Relaxed structures: P63/mmc Co(0001) on Immm V3B4(001)

5 cells of Co(0001) on 3 of V3B4(001), with [1-100] along [110]; the film is strained by +3.2% and −1.1% in the plane and −1.2% along its normal. The learned potential PET-MAD placed the film on the substrate, for up to three pairs of terminations. DFT then relaxed up to 6 Å on each side of the interface, with the rest of the substrate held and the rest of the film rigid, and the same atoms of each slab alone.

The interface (B24Co30V18), relaxed in r2SCAN+rVV10:
72
Lattice="2.9671 3.0219 0 -5.9343 3.0219 0 0 0 38.4" pbc="T T F"
V 0.001 1.509 7.582
V -2.966 4.531 7.582
V 0.001 4.531 7.582
B -4.449 3.016 8.101
B -1.482 3.016 8.101
B 1.486 3.016 8.101
B -2.967 3.021 9.068
B 0 3.021 9.068
B -2.967 6.042 9.068
V -1.484 1.51 9.967
V 1.483 1.51 9.967
V -1.484 4.532 9.967
B -2.968 3.02 10.798
B -0.001 3.02 10.798
B -2.968 6.042 10.798
B -4.451 3.022 11.731
B -1.484 3.022 11.731
B 1.484 3.022 11.731
V -2.967 1.511 12.4
V 0 1.511 12.4
V -2.967 4.533 12.4
V -4.451 3.022 14.04
V -1.484 3.022 14.04
V 1.484 3.022 14.04
B -2.967 1.511 14.701
B 0.002 1.512 14.701
B -2.968 4.533 14.702
B -1.482 1.514 15.631
B -4.45 4.533 15.633
B -1.485 4.53 15.633
V 0 0.001 16.481
V -2.972 3.018 16.485
V 0.006 3.026 16.485
B -1.479 1.526 17.361
B 1.485 1.512 17.372
B -1.488 4.518 17.364
B -2.967 1.512 18.26
B 0.012 1.534 18.26
B -2.977 4.508 18.269
V -4.48 2.998 18.948
V 1.517 3.05 18.944
V -1.482 3.019 18.956
Co -3.428 3.726 20.95
Co 0.029 0.032 21.033
Co -1.753 1.764 21.031
Co 0.543 2.374 20.968
Co -1.086 4.299 21.005
Co -4.549 2.571 22.945
Co -2.172 3.155 22.937
Co -3.978 4.985 22.945
Co -0.402 1.355 22.985
Co 0.203 3.746 22.969
Co -1.731 1.846 24.975
Co 0.649 2.445 24.987
Co -5.877 3.047 24.969
Co -3.5 3.664 24.957
Co -1.132 4.267 24.962
Co -0.372 1.39 26.93
Co -4.526 2.599 26.93
Co -2.152 3.203 26.93
Co 0.222 3.807 26.93
Co -3.932 5.016 26.93
Co -1.756 1.793 28.908
Co 0.617 2.397 28.908
Co -3.537 3.606 28.908
Co -1.163 4.21 28.908
Co -2.943 6.023 28.908
Co -0.372 1.39 30.885
Co -4.526 2.599 30.885
Co -2.152 3.203 30.885
Co 0.222 3.807 30.885
Co -3.932 5.016 30.885

The strained slab of P63/mmc Co(0001) alone (Co30), relaxed in r2SCAN+rVV10:
30
Lattice="2.9671 3.0219 0 -5.9343 3.0219 0 0 0 23.04" pbc="T T F"
Co -1.738 1.82 6.608
Co 0.636 2.425 6.608
Co -5.892 3.029 6.608
Co -3.518 3.633 6.608
Co -1.145 4.238 6.608
Co -0.375 1.376 8.515
Co -4.529 2.584 8.515
Co -2.155 3.189 8.515
Co 0.218 3.793 8.515
Co -3.936 5.002 8.515
Co -1.721 1.852 10.558
Co 0.652 2.456 10.558
Co -5.875 3.061 10.558
Co -3.502 3.665 10.558
Co -1.128 4.269 10.558
Co -0.36 1.407 12.509
Co -4.514 2.616 12.509
Co -2.141 3.22 12.509
Co 0.233 3.825 12.509
Co -3.921 5.033 12.509
Co -1.745 1.81 14.486
Co 0.629 2.414 14.486
Co -5.899 3.019 14.486
Co -3.525 3.623 14.486
Co -1.152 4.228 14.486
Co -0.36 1.407 16.464
Co -4.514 2.616 16.464
Co -2.141 3.22 16.464
Co 0.233 3.825 16.464
Co -3.921 5.033 16.464
